Relaxed structures from a DFT study of these cases:
- solid Zr(NO3)4; molecular crystal, 4 formula units per primitive cell, hypothetical packing copied from the Ti analogue
- gaseous Zr(NO3)4; 4 formula units per primitive cell, hypothetical packing copied from the Ti analogue

They can include metastable forms, forms that only their symmetry keeps from distorting, and reference structures, such as a clean host or a free molecule. Many lattices were held, and may come from another functional.

The crystal (Zr(NO3)4), relaxed in rev-vdW-DF2 with the lattice free:
{"group": "P2_1/c", "cell": {"a": 7.883, "b": 13.598, "c": 10.382, "beta": 124.72}, "sites": [["N", "4e", 0.0115, 0.5613, 0.8459], ["N", "4e", 0.0999, 0.6702, 0.4779], ["N", "4e", 0.339, 0.2439, 0.4291], ["N", "4e", 0.4857, 0.0456, 0.2077], ["O", "4e", 0.022, 0.1042, 0.0611], ["O", "4e", 0.0298, 0.6044, 0.9668], ["O", "4e", 0.1359, 0.0128, 0.7488], ["O", "4e", 0.1417, 0.7108, 0.384], ["O", "4e", 0.1704, 0.5771, 0.8403], ["O", "4e", 0.1953, 0.2206, 0.9238], ["O", "4e", 0.2034, 0.7108, 0.6169], ["O", "4e", 0.3847, 0.2349, 0.8285], ["O", "4e", 0.4035, 0.5101, 0.5985], ["O", "4e", 0.441, 0.6319, 0.2942], ["O", "4e", 0.4676, 0.1806, 0.5353], ["O", "4e", 0.4867, 0.5278, 0.1574], ["Zr", "4e", 0.3345, 0.671, 0.0524]]}

A free molecule (4 N, 12 O and 1 Zr atoms), relaxed in rev-vdW-DF2:
17
pbc="F F F"
O 2.865 -2.312 -1.172
O 2.133 2.989 1.202
O -2.551 -0.085 2.901
O -2.447 -0.591 -2.931
O 1.643 -0.47 -1.414
O 1.218 -1.83 0.236
O 0.69 2.088 -0.224
O 1.442 0.887 1.432
O -0.849 -0.98 1.79
O -1.7 0.905 1.1
O -1.058 0.722 -1.802
O -1.385 -1.322 -1.119
N 1.974 -1.593 -0.808
N 1.47 2.059 0.829
N -1.758 -0.058 1.999
N -1.686 -0.408 -2.019
Zr 0 0 0
